Relaxed structures from a DFT study of interstitial H in Si2N2O (Cmc21)

They can include metastable forms and reference structures, such as a clean host or a free molecule. Learned potentials proposed many of the starting structures, and made any amorphous part.

A periodic cell (HN64O32Si64, charge +1), relaxed in HSE06:
161
Lattice="-4.4433 -8.2584 -9.7141 4.4433 8.2584 -9.7141 13.33 2.7528 0" pbc="T T T"
N 1.946 -0.679 -17.753
N 6.39 2.071 -17.759
N 11.377 2.072 -17.75
O 8.879 1.146 -17.241
O 13.325 3.899 -17.22
Si 1.572 0.829 -16.999
Si 7.305 0.827 -17.003
Si 10.446 0.823 -17.016
Si 11.75 3.589 -17.014
N 2.503 -2.075 -15.329
N 1.951 0.682 -15.324
N 6.937 0.682 -15.329
N 10.823 0.679 -15.328
N 2.495 3.434 -15.324
N 6.393 3.434 -15.333
N 11.369 3.431 -15.324
O 0.014 -1.157 -14.797
O 8.886 -1.142 -14.809
O 4.445 1.604 -14.814
O 8.882 4.358 -14.809
Si 11.776 1.917 -14.666
Si 1.603 -0.827 -14.576
Si 7.31 -0.825 -14.574
Si 10.455 -0.843 -14.576
Si 2.876 1.93 -14.573
Si 6.016 1.928 -14.578
Si 7.304 4.681 -14.575
Si 10.446 4.69 -14.584
N 2.496 -3.435 -12.901
N 6.397 -3.426 -12.896
N 1.937 -0.689 -12.894
N 6.957 -0.671 -12.895
N 10.835 -0.69 -12.895
N 2.504 2.074 -12.899
N 6.395 2.08 -12.906
N 6.933 4.827 -12.903
N 10.821 4.803 -12.902
N 15.278 7.578 -12.895
N 11.553 1.99 -12.848
H 12.449 1.56 -12.576
O 0 -4.341 -12.382
O 4.448 -1.594 -12.385
O 8.904 1.21 -12.417
O 4.443 3.903 -12.385
O 13.348 3.895 -12.369
O 8.881 6.64 -12.385
Si 7.312 0.845 -12.151
Si -1.564 -4.698 -12.135
Si 1.576 -4.681 -12.144
Si 2.88 -1.932 -12.141
Si 6.023 -1.917 -12.143
Si 1.608 0.831 -12.137
Si 10.408 0.757 -12.1
Si 2.874 3.587 -12.14
Si 6.014 3.586 -12.145
Si 11.786 3.667 -12.094
Si 7.304 6.333 -12.143
Si 10.447 6.337 -12.14
N -1.947 -4.831 -10.466
N 1.95 -4.83 -10.473
N 6.936 -4.823 -10.466
N 2.487 -2.077 -10.474
N 6.396 -2.065 -10.471
N 1.964 0.679 -10.469
N 6.96 0.692 -10.477
N 10.841 0.671 -10.461
N 2.499 3.431 -10.469
N 6.393 3.435 -10.475
N 11.365 3.431 -10.464
N 6.932 6.187 -10.471
N 10.843 6.174 -10.475
N 11.375 8.93 -10.473
N 15.274 8.938 -10.466
O -0.001 -6.655 -9.955
O 4.442 -3.891 -9.961
O -0.007 -1.128 -9.999
O 8.892 -1.139 -9.963
O 4.453 1.602 -9.954
O 8.88 4.359 -9.953
O 13.331 7.104 -9.953
O 4.439 7.112 -9.947
Si -1.571 -6.343 -9.709
Si 1.572 -6.338 -9.717
Si 2.869 -3.585 -9.715
Si 6.013 -3.575 -9.719
Si 1.576 -0.829 -9.718
Si 7.317 -0.822 -9.718
Si 10.463 -0.847 -9.694
Si 2.883 1.926 -9.71
Si 6.024 1.929 -9.716
Si 11.757 1.926 -9.695
Si 7.305 4.681 -9.714
Si 10.442 4.685 -9.697
Si 6.012 7.43 -9.712
Si 11.76 7.427 -9.714
Si 14.903 7.426 -9.716
Si 16.197 10.183 -9.715
N -1.953 -6.185 -8.039
N 2.494 -3.434 -8.045
N 6.385 -3.428 -8.043
N 1.936 -0.685 -8.046
N 6.938 -0.676 -8.047
N 10.839 -0.681 -8.033
N 2.497 2.07 -8.041
N 6.399 2.076 -8.044
N 11.384 2.071 -8.035
N 6.933 4.828 -8.043
N 10.833 4.824 -8.035
N 11.379 7.575 -8.043
N 15.278 7.575 -8.04
O 0 -4.36 -7.528
O 4.439 -1.6 -7.525
O 8.89 1.145 -7.527
O 4.444 3.899 -7.522
O 13.329 3.902 -7.532
O 8.887 6.652 -7.529
Si -1.569 -4.68 -7.279
Si 1.573 -4.678 -7.29
Si 2.866 -1.925 -7.289
Si 6.011 -1.915 -7.292
Si 1.571 0.827 -7.288
Si 7.316 0.831 -7.287
Si 10.458 0.826 -7.275
Si 2.874 3.577 -7.287
Si 6.018 3.581 -7.286
Si 11.76 3.584 -7.276
Si 7.315 6.333 -7.29
Si 10.457 6.336 -7.281
N 2.49 -2.071 -5.617
N 6.395 -2.073 -5.618
N 1.947 0.68 -5.616
N 6.937 0.679 -5.615
N 10.835 0.681 -5.607
N 2.498 3.433 -5.611
N 6.395 3.432 -5.614
N 11.383 3.435 -5.608
N 10.835 6.188 -5.61
O 8.887 -1.15 -5.094
O -0.003 -1.146 -5.094
O 4.444 1.607 -5.101
O 8.891 4.357 -5.095
Si 1.569 -0.828 -4.858
Si 7.317 -0.826 -4.86
Si 10.46 -0.827 -4.852
Si 2.873 1.918 -4.859
Si 6.016 1.924 -4.859
Si 11.757 1.926 -4.85
Si 7.32 4.672 -4.858
Si 10.462 4.679 -4.852
N 1.949 -0.679 -3.187
N 6.933 -0.692 -3.187
N 2.496 2.068 -3.185
N 6.387 2.068 -3.185
N 11.375 2.076 -3.18
O 8.881 1.138 -2.67
O 13.329 3.901 -2.666
Si 1.569 0.824 -2.426
Si 7.31 0.822 -2.429
Si 10.455 0.829 -2.426
Si 11.757 3.583 -2.425
N 1.947 0.679 -0.754

A periodic cell (HN64O32Si64, charge -1), relaxed in HSE06:
161
Lattice="-4.4433 -8.2584 -9.7141 4.4433 8.2584 -9.7141 13.33 2.7528 0" pbc="T T T"
N 1.949 -0.677 -17.756
N 6.401 2.075 -17.762
N 11.382 2.07 -17.755
O 8.889 1.139 -17.249
O 13.324 3.897 -17.227
Si 1.569 0.83 -16.999
Si 7.315 0.825 -17.001
Si 10.462 0.827 -17.002
Si 11.747 3.58 -16.999
N 2.476 -2.078 -15.335
N 1.957 0.686 -15.331
N 6.944 0.683 -15.335
N 10.838 0.681 -15.329
N 2.497 3.442 -15.325
N 6.398 3.432 -15.334
N 11.369 3.431 -15.325
O 8.894 -1.15 -14.884
O -0.005 -1.132 -14.84
O 4.449 1.617 -14.806
O 8.88 4.378 -14.811
Si 1.567 -0.824 -14.583
Si 7.326 -0.836 -14.57
Si 10.45 -0.829 -14.582
Si 2.876 1.932 -14.571
Si 6.029 1.92 -14.568
Si 11.756 1.926 -14.574
Si 7.304 4.682 -14.575
Si 10.455 4.679 -14.571
N 2.328 -3.458 -12.941
N 6.393 -3.333 -12.851
N 1.913 -0.673 -12.907
N 7.009 -0.664 -12.921
N 10.804 -0.682 -12.902
N 2.488 2.083 -12.903
N 6.404 2.082 -12.898
N 11.404 2.066 -12.896
N 6.93 4.831 -12.903
N 10.829 4.817 -12.897
N 15.288 7.597 -12.896
O 4.321 -1.95 -12.731
O -0.062 -4.413 -12.36
O 8.903 1.199 -12.378
O 4.445 3.9 -12.378
O 13.328 3.924 -12.366
O 8.886 6.648 -12.379
Si 2.806 -1.976 -12.21
Si -1.633 -4.694 -12.141
Si 1.51 -4.711 -12.146
Si 1.573 0.834 -12.146
Si 7.33 0.828 -12.141
Si 10.459 0.834 -12.139
Si 2.87 3.59 -12.143
Si 6.019 3.58 -12.142
Si 11.76 3.579 -12.139
Si 7.31 6.336 -12.145
Si 10.459 6.326 -12.142
Si 5.801 -1.622 -12.049
H 5.157 -0.367 -11.483
N -1.98 -4.834 -10.466
N 1.934 -4.828 -10.479
N 6.934 -4.821 -10.46
N 2.509 -2.073 -10.508
N 1.965 0.686 -10.478
N 10.851 0.677 -10.467
N 2.492 3.436 -10.473
N 6.4 3.439 -10.472
N 11.379 3.43 -10.468
N 6.936 6.188 -10.472
N 10.842 6.181 -10.473
N 11.366 8.933 -10.471
N 15.277 8.944 -10.469
N 6.399 -2.077 -10.43
N 7.029 0.715 -10.438
O 0.012 -1.136 -9.955
O -0.01 -6.647 -9.943
O 4.441 -3.914 -9.942
O 8.892 -1.153 -9.919
O 4.463 1.636 -9.933
O 8.889 4.369 -9.95
O 4.441 7.106 -9.946
O 13.328 7.119 -9.948
Si -1.586 -6.335 -9.713
Si 1.567 -6.333 -9.714
Si 2.873 -3.583 -9.735
Si 6.02 -3.567 -9.719
Si 1.593 -0.828 -9.736
Si 7.312 -0.832 -9.704
Si 10.455 -0.823 -9.702
Si 2.886 1.928 -9.717
Si 6.047 1.922 -9.716
Si 11.766 1.927 -9.705
Si 7.315 4.681 -9.715
Si 10.464 4.678 -9.708
Si 6.012 7.429 -9.712
Si 11.753 7.43 -9.711
Si 14.904 7.436 -9.716
Si 16.197 10.196 -9.72
N 2.483 -3.426 -8.06
N 1.959 -0.678 -8.059
N -1.959 -6.18 -8.04
N 6.38 -3.44 -8.029
N 6.944 -0.677 -8.023
N 10.851 -0.668 -8.034
N 2.488 2.073 -8.048
N 6.405 2.073 -8.04
N 11.384 2.084 -8.033
N 6.93 4.827 -8.046
N 10.838 4.832 -8.041
N 11.37 7.579 -8.044
N 15.284 7.577 -8.044
O 0.002 -4.37 -7.526
O 4.441 -1.607 -7.505
O 8.894 1.149 -7.509
O 4.443 3.891 -7.532
O 13.324 3.894 -7.514
O 8.879 6.648 -7.534
Si -1.572 -4.674 -7.282
Si 1.579 -4.677 -7.292
Si 2.866 -1.925 -7.292
Si 6.019 -1.926 -7.285
Si 1.568 0.825 -7.295
Si 7.32 0.829 -7.28
Si 10.467 0.839 -7.274
Si 2.871 3.577 -7.288
Si 6.017 3.574 -7.29
Si 11.744 3.595 -7.257
Si 7.309 6.331 -7.285
Si 10.453 6.334 -7.274
N 2.469 -2.074 -5.623
N 6.399 -2.075 -5.609
N 1.949 0.675 -5.625
N 6.935 0.678 -5.608
N 10.84 0.696 -5.603
N 2.499 3.433 -5.614
N 6.387 3.419 -5.625
N 11.355 3.467 -5.592
N 10.819 6.2 -5.611
O -0.02 -1.122 -5.081
O 8.894 -1.138 -5.089
O 4.432 1.597 -5.09
O 8.868 4.34 -5.081
Si 1.557 -0.825 -4.859
Si 7.317 -0.83 -4.856
Si 10.467 -0.812 -4.852
Si 2.858 1.921 -4.859
Si 6.007 1.919 -4.861
Si 7.298 4.669 -4.853
Si 11.735 1.966 -4.837
Si 10.433 4.724 -4.773
N 1.948 -0.682 -3.189
N 6.938 -0.692 -3.183
N 6.366 2.049 -3.184
N 2.451 2.064 -3.195
N 11.349 2.114 -3.173
O 8.875 1.138 -2.66
O 13.313 3.881 -2.651
Si 1.544 0.818 -2.427
Si 7.303 0.82 -2.428
Si 10.457 0.852 -2.426
Si 11.71 3.664 -2.428
N 1.947 0.675 -0.757

A periodic cell (HN64O32Si64, charge +1), relaxed in DD-r2SCAN (31.1% exact exchange):
161
Lattice="-4.4162 -8.2106 -9.6588 4.4162 8.2106 -9.6588 13.2486 2.7369 0" pbc="T T T"
N 6.347 2.057 -17.656
N 1.929 -0.678 -17.649
N 11.313 2.058 -17.647
O 8.826 1.14 -17.145
O 13.243 3.878 -17.124
Si 1.562 0.824 -16.901
Si 7.262 0.822 -16.906
Si 10.382 0.818 -16.918
Si 11.679 3.569 -16.916
N 2.493 -2.062 -15.239
N 1.934 0.68 -15.235
N 6.9 0.679 -15.24
N 10.753 0.677 -15.238
N 2.485 3.416 -15.234
N 6.349 3.415 -15.243
N 11.305 3.411 -15.234
O 0.014 -1.153 -14.715
O 8.832 -1.138 -14.728
O 4.418 1.592 -14.732
O 8.828 4.33 -14.728
Si 11.705 1.904 -14.58
Si 1.593 -0.823 -14.493
Si 7.267 -0.821 -14.49
Si 10.391 -0.84 -14.493
Si 2.86 1.918 -14.489
Si 5.978 1.916 -14.494
Si 7.26 4.653 -14.491
Si 10.382 4.661 -14.5
N 2.487 -3.417 -12.825
N 6.353 -3.408 -12.82
N 1.921 -0.688 -12.818
N 6.92 -0.669 -12.819
N 10.764 -0.687 -12.82
N 11.486 1.977 -12.773
N 2.493 2.06 -12.824
N 6.351 2.066 -12.83
N 6.896 4.797 -12.827
N 10.751 4.772 -12.826
N 15.18 7.532 -12.819
H 12.378 1.548 -12.501
O 0 -4.314 -12.313
O 4.421 -1.583 -12.317
O 8.851 1.205 -12.349
O 4.417 3.881 -12.318
O 13.267 3.873 -12.301
O 8.827 6.603 -12.318
Si -1.553 -4.67 -12.065
Si 1.566 -4.654 -12.074
Si 2.864 -1.921 -12.071
Si 5.986 -1.906 -12.073
Si 1.597 0.826 -12.067
Si 7.27 0.84 -12.081
Si 2.858 3.566 -12.07
Si 5.976 3.566 -12.075
Si 7.261 6.297 -12.074
Si 10.383 6.3 -12.07
Si 10.345 0.754 -12.031
Si 11.714 3.644 -12.025
N -1.929 -4.801 -10.405
N 1.934 -4.801 -10.411
N 6.899 -4.793 -10.404
N 2.478 -2.064 -10.412
N 6.352 -2.052 -10.409
N 1.947 0.676 -10.407
N 6.924 0.69 -10.415
N 10.77 0.669 -10.4
N 2.489 3.412 -10.407
N 6.348 3.417 -10.413
N 11.301 3.412 -10.403
N 10.772 6.14 -10.414
N 6.895 6.153 -10.409
N 11.311 8.88 -10.411
N 15.176 8.888 -10.404
O -0.001 -6.619 -9.901
O 4.415 -3.871 -9.907
O -0.006 -1.124 -9.946
O 8.839 -1.135 -9.908
O 4.427 1.589 -9.901
O 8.826 4.331 -9.899
O 4.412 7.069 -9.893
O 13.249 7.06 -9.9
Si -1.561 -6.307 -9.653
Si 1.562 -6.303 -9.661
Si 2.853 -3.565 -9.659
Si 5.976 -3.556 -9.663
Si 1.566 -0.825 -9.662
Si 7.274 -0.818 -9.662
Si 2.867 1.913 -9.654
Si 5.987 1.917 -9.66
Si 7.261 4.652 -9.659
Si 5.975 7.386 -9.656
Si 11.689 7.383 -9.658
Si 14.812 7.382 -9.66
Si 16.099 10.123 -9.659
Si 10.399 -0.843 -9.639
Si 11.686 1.914 -9.64
Si 10.378 4.656 -9.642
N -1.936 -6.151 -7.991
N 2.484 -3.416 -7.997
N 6.342 -3.41 -7.995
N 1.919 -0.683 -7.998
N 6.901 -0.674 -7.999
N 10.768 -0.679 -7.985
N 2.488 2.055 -7.993
N 6.355 2.061 -7.996
N 11.321 2.057 -7.987
N 6.897 4.797 -7.995
N 10.762 4.794 -7.987
N 11.315 7.529 -7.995
N 15.18 7.528 -7.992
O 0 -4.334 -7.488
O 4.412 -1.588 -7.485
O 8.836 1.141 -7.488
O 4.417 3.878 -7.482
O 13.248 3.881 -7.492
O 8.833 6.615 -7.489
Si -1.558 -4.652 -7.237
Si 1.563 -4.651 -7.248
Si 2.849 -1.914 -7.246
Si 5.974 -1.904 -7.25
Si 1.56 0.822 -7.246
Si 7.273 0.827 -7.244
Si 10.394 0.822 -7.233
Si 2.858 3.556 -7.245
Si 5.981 3.56 -7.244
Si 11.689 3.564 -7.234
Si 7.272 6.297 -7.248
Si 10.393 6.299 -7.239
N 2.48 -2.058 -5.583
N 6.352 -2.06 -5.584
N 1.93 0.678 -5.582
N 6.901 0.676 -5.581
N 10.764 0.679 -5.573
N 2.488 3.415 -5.577
N 6.351 3.414 -5.58
N 11.319 3.416 -5.574
N 10.764 6.154 -5.576
O -0.002 -1.142 -5.067
O 8.834 -1.146 -5.068
O 4.417 1.595 -5.075
O 8.838 4.329 -5.068
Si 1.559 -0.824 -4.83
Si 7.273 -0.822 -4.831
Si 10.395 -0.823 -4.824
Si 2.856 1.906 -4.831
Si 5.979 1.911 -4.831
Si 11.686 1.914 -4.822
Si 7.277 4.643 -4.83
Si 10.398 4.65 -4.824
N 1.932 -0.677 -3.166
N 6.896 -0.69 -3.167
N 2.487 2.054 -3.165
N 6.343 2.053 -3.165
N 11.311 2.061 -3.159
O 8.827 1.133 -2.658
O 13.248 3.88 -2.653
Si 1.56 0.82 -2.412
Si 7.266 0.818 -2.415
Si 10.39 0.824 -2.412
Si 11.686 3.563 -2.411
N 1.93 0.677 -0.748

A periodic cell (HN64O32Si64, charge -1), relaxed in DD-r2SCAN (31.1% exact exchange):
161
Lattice="-4.4162 -8.2106 -9.6588 4.4162 8.2106 -9.6588 13.2486 2.7369 0" pbc="T T T"
N 1.935 -0.675 -17.655
N 6.36 2.06 -17.66
N 11.321 2.056 -17.653
O 8.838 1.134 -17.155
O 13.246 3.876 -17.133
Si 1.562 0.825 -16.903
Si 7.274 0.82 -16.905
Si 10.4 0.822 -16.907
Si 11.68 3.56 -16.904
N 2.469 -2.066 -15.248
N 1.944 0.683 -15.243
N 6.91 0.681 -15.247
N 10.77 0.678 -15.241
N 2.49 3.423 -15.237
N 6.357 3.414 -15.246
N 11.308 3.412 -15.237
O -0.001 -1.128 -14.759
O 8.841 -1.146 -14.799
O 4.426 1.605 -14.726
O 8.829 4.35 -14.731
Si 1.561 -0.821 -14.502
Si 7.283 -0.833 -14.487
Si 10.388 -0.826 -14.5
Si 2.863 1.919 -14.489
Si 5.995 1.908 -14.486
Si 11.689 1.913 -14.492
Si 7.263 4.654 -14.493
Si 10.394 4.651 -14.489
N 2.321 -3.441 -12.867
N 6.353 -3.318 -12.778
N 1.902 -0.672 -12.834
N 6.969 -0.66 -12.845
N 10.736 -0.68 -12.828
N 2.482 2.069 -12.83
N 6.365 2.068 -12.824
N 11.343 2.051 -12.822
N 6.897 4.801 -12.829
N 10.762 4.786 -12.823
N 15.193 7.551 -12.822
O 4.298 -1.937 -12.666
O -0.059 -4.387 -12.294
O 8.853 1.193 -12.313
O 4.421 3.879 -12.312
O 13.251 3.902 -12.3
O 8.836 6.611 -12.313
Si -1.62 -4.667 -12.073
Si 1.502 -4.684 -12.078
Si 2.793 -1.966 -12.143
Si 1.567 0.83 -12.078
Si 7.291 0.825 -12.073
Si 10.399 0.83 -12.071
Si 2.857 3.57 -12.075
Si 5.986 3.56 -12.074
Si 11.693 3.558 -12.072
Si 7.27 6.299 -12.077
Si 10.398 6.289 -12.074
Si 5.764 -1.613 -11.984
H 5.114 -0.361 -11.423
N -1.96 -4.805 -10.406
N 1.92 -4.8 -10.419
N 6.901 -4.791 -10.399
N 2.504 -2.061 -10.449
N 6.354 -2.06 -10.371
N 1.953 0.683 -10.419
N 6.994 0.713 -10.379
N 10.783 0.675 -10.407
N 2.485 3.418 -10.413
N 6.36 3.421 -10.413
N 11.318 3.411 -10.408
N 10.774 6.147 -10.413
N 6.902 6.154 -10.412
N 11.305 8.883 -10.411
N 15.181 8.894 -10.409
O -0.006 -6.612 -9.891
O 4.417 -3.895 -9.891
O 0.016 -1.133 -9.903
O 8.84 -1.149 -9.867
O 4.439 1.626 -9.878
O 8.839 4.34 -9.898
O 4.417 7.062 -9.894
O 13.25 7.075 -9.896
Si -1.572 -6.3 -9.658
Si 1.56 -6.299 -9.659
Si 2.86 -3.564 -9.682
Si 5.985 -3.547 -9.666
Si 1.587 -0.825 -9.682
Si 7.271 -0.828 -9.651
Si 2.873 1.917 -9.663
Si 6.013 1.91 -9.662
Si 11.699 1.915 -9.651
Si 10.402 4.649 -9.654
Si 7.275 4.653 -9.661
Si 5.978 7.384 -9.658
Si 11.685 7.385 -9.657
Si 14.815 7.392 -9.662
Si 16.103 10.136 -9.665
Si 10.393 -0.82 -9.648
N -1.939 -6.147 -7.994
N 2.477 -3.409 -8.014
N 6.34 -3.422 -7.984
N 1.945 -0.676 -8.014
N 6.91 -0.676 -7.977
N 10.783 -0.667 -7.988
N 2.48 2.059 -8.001
N 6.365 2.059 -7.994
N 11.323 2.069 -7.987
N 6.896 4.797 -8
N 10.77 4.802 -7.995
N 11.309 7.532 -7.997
N 15.189 7.531 -7.998
O 0.006 -4.343 -7.488
O 4.418 -1.597 -7.466
O 8.843 1.143 -7.471
O 4.418 3.87 -7.494
O 13.245 3.873 -7.476
O 8.828 6.611 -7.496
Si 1.572 -4.65 -7.252
Si 2.853 -1.914 -7.252
Si 1.561 0.821 -7.255
Si 5.982 3.554 -7.25
Si -1.558 -4.647 -7.242
Si 5.985 -1.915 -7.245
Si 7.28 0.824 -7.24
Si 10.406 0.834 -7.234
Si 2.857 3.557 -7.247
Si 11.676 3.574 -7.217
Si 7.268 6.294 -7.244
Si 10.391 6.297 -7.233
N 2.462 -2.061 -5.591
N 6.359 -2.062 -5.577
N 1.935 0.672 -5.592
N 6.901 0.675 -5.575
N 10.773 0.693 -5.571
N 2.491 3.414 -5.582
N 6.346 3.4 -5.593
N 11.293 3.448 -5.56
N 10.75 6.166 -5.578
O -0.016 -1.118 -5.056
O 8.843 -1.134 -5.064
O 4.407 1.586 -5.066
O 8.817 4.313 -5.053
Si 1.55 -0.822 -4.833
Si 7.277 -0.827 -4.83
Si 10.406 -0.809 -4.826
Si 2.844 1.908 -4.832
Si 5.972 1.906 -4.835
Si 11.667 1.953 -4.811
Si 7.256 4.64 -4.827
Si 10.371 4.695 -4.747
N 1.935 -0.681 -3.171
N 6.904 -0.69 -3.165
N 2.445 2.049 -3.176
N 6.324 2.033 -3.165
N 11.288 2.099 -3.154
O 8.823 1.133 -2.65
O 13.236 3.858 -2.641
Si 1.539 0.813 -2.414
Si 7.262 0.815 -2.416
Si 10.396 0.848 -2.414
Si 11.644 3.643 -2.415
N 1.934 0.672 -0.752

A periodic cell (HN64O32Si64, charge +1), relaxed in r2SCAN:
161
Lattice="-4.4423 -8.2515 -9.7119 4.4423 8.2515 -9.7119 13.327 2.7505 0" pbc="T T T"
N 1.933 -0.683 -17.743
N 6.376 2.065 -17.75
N 11.387 2.066 -17.741
O 8.878 1.165 -17.249
O 13.322 3.915 -17.227
Si 1.57 0.83 -16.993
Si 7.307 0.828 -16.998
Si 10.441 0.824 -17.011
Si 11.75 3.588 -17.008
N 2.516 -2.07 -15.32
N 1.938 0.685 -15.315
N 6.949 0.685 -15.32
N 10.808 0.682 -15.319
N 2.508 3.435 -15.315
N 6.378 3.434 -15.324
N 11.38 3.431 -15.315
O 0.015 -1.178 -14.806
O 8.884 -1.162 -14.818
O 4.444 1.582 -14.822
O 8.88 4.334 -14.818
Si 11.777 1.911 -14.661
Si 1.601 -0.829 -14.571
Si 7.312 -0.827 -14.569
Si 10.45 -0.846 -14.571
Si 2.879 1.925 -14.568
Si 6.012 1.924 -14.572
Si 7.305 4.674 -14.57
Si 10.442 4.682 -14.579
N 2.509 -3.436 -12.892
N 6.383 -3.427 -12.888
N 1.924 -0.693 -12.885
N 6.969 -0.674 -12.887
N 10.82 -0.694 -12.887
N 2.517 2.068 -12.891
N 6.381 2.074 -12.897
N 6.945 4.819 -12.894
N 10.807 4.794 -12.894
N 15.262 7.567 -12.886
N 11.56 1.985 -12.841
H 12.457 1.552 -12.565
O 0 -4.318 -12.39
O 4.447 -1.574 -12.393
O 8.903 1.228 -12.425
O 4.443 3.919 -12.394
O 13.346 3.911 -12.378
O 8.879 6.654 -12.394
Si -1.56 -4.692 -12.13
Si 1.574 -4.675 -12.139
Si 2.883 -1.929 -12.136
Si 6.019 -1.913 -12.138
Si 1.606 0.832 -12.132
Si 7.314 0.846 -12.146
Si 10.403 0.759 -12.096
Si 2.877 3.586 -12.135
Si 6.01 3.585 -12.14
Si 11.786 3.665 -12.089
Si 7.305 6.33 -12.139
Si 10.442 6.334 -12.135
N -1.933 -4.823 -10.458
N 1.937 -4.822 -10.465
N 6.948 -4.815 -10.459
N 2.5 -2.072 -10.466
N 6.382 -2.06 -10.463
N 1.951 0.682 -10.461
N 6.972 0.695 -10.469
N 10.826 0.674 -10.453
N 2.512 3.431 -10.461
N 6.378 3.436 -10.467
N 11.376 3.432 -10.456
N 6.944 6.186 -10.463
N 10.827 6.173 -10.467
N 11.386 8.927 -10.465
N 15.258 8.934 -10.459
O -0.001 -6.67 -9.965
O 4.442 -3.908 -9.97
O 8.891 -1.159 -9.97
O -0.006 -1.147 -10.008
O 4.453 1.58 -9.963
O 8.878 4.334 -9.962
O 4.439 7.086 -9.956
O 13.328 7.077 -9.963
Si -1.568 -6.34 -9.705
Si 1.569 -6.336 -9.712
Si 2.871 -3.585 -9.711
Si 6.009 -3.575 -9.716
Si 1.573 -0.831 -9.714
Si 7.318 -0.825 -9.713
Si 10.458 -0.85 -9.69
Si 2.886 1.921 -9.706
Si 6.021 1.924 -9.712
Si 11.757 1.922 -9.691
Si 7.306 4.674 -9.71
Si 10.437 4.678 -9.693
Si 6.008 7.421 -9.708
Si 11.76 7.418 -9.71
Si 14.897 7.417 -9.712
Si 16.197 10.172 -9.712
N -1.939 -6.184 -8.032
N 2.507 -3.435 -8.038
N 6.371 -3.429 -8.036
N 1.923 -0.689 -8.039
N 6.95 -0.68 -8.039
N 10.824 -0.685 -8.026
N 2.51 2.063 -8.034
N 6.385 2.07 -8.037
N 11.395 2.065 -8.028
N 6.945 4.819 -8.036
N 10.818 4.816 -8.027
N 11.39 7.564 -8.036
N 15.263 7.564 -8.033
O 0 -4.337 -7.538
O 4.438 -1.579 -7.534
O 8.888 1.164 -7.537
O 4.444 3.915 -7.532
O 13.326 3.918 -7.541
O 8.885 6.666 -7.54
Si -1.565 -4.674 -7.276
Si 1.57 -4.672 -7.287
Si 2.868 -1.922 -7.285
Si 6.007 -1.912 -7.288
Si 1.568 0.828 -7.284
Si 7.318 0.833 -7.283
Si 10.454 0.828 -7.272
Si 2.876 3.576 -7.284
Si 6.014 3.58 -7.282
Si 11.76 3.583 -7.273
Si 7.317 6.33 -7.287
Si 10.453 6.333 -7.278
N 2.503 -2.066 -5.61
N 6.382 -2.068 -5.611
N 1.934 0.683 -5.609
N 6.949 0.682 -5.608
N 10.82 0.684 -5.6
N 2.511 3.434 -5.605
N 6.381 3.433 -5.607
N 11.394 3.435 -5.602
N 10.82 6.187 -5.603
O -0.002 -1.166 -5.104
O 8.886 -1.17 -5.104
O 4.443 1.585 -5.111
O 8.89 4.333 -5.105
Si 1.566 -0.83 -4.855
Si 7.318 -0.829 -4.857
Si 2.875 1.913 -4.856
Si 6.012 1.919 -4.857
Si 7.322 4.664 -4.855
Si 10.455 -0.829 -4.849
Si 11.757 1.921 -4.847
Si 10.457 4.672 -4.85
N 1.935 -0.683 -3.18
N 6.945 -0.696 -3.181
N 2.51 2.061 -3.179
N 6.372 2.061 -3.179
N 11.386 2.07 -3.174
O 8.879 1.156 -2.682
O 13.327 3.917 -2.677
Si 1.567 0.826 -2.424
Si 7.311 0.823 -2.427
Si 10.45 0.83 -2.424
Si 11.757 3.582 -2.423
N 1.934 0.682 -0.748
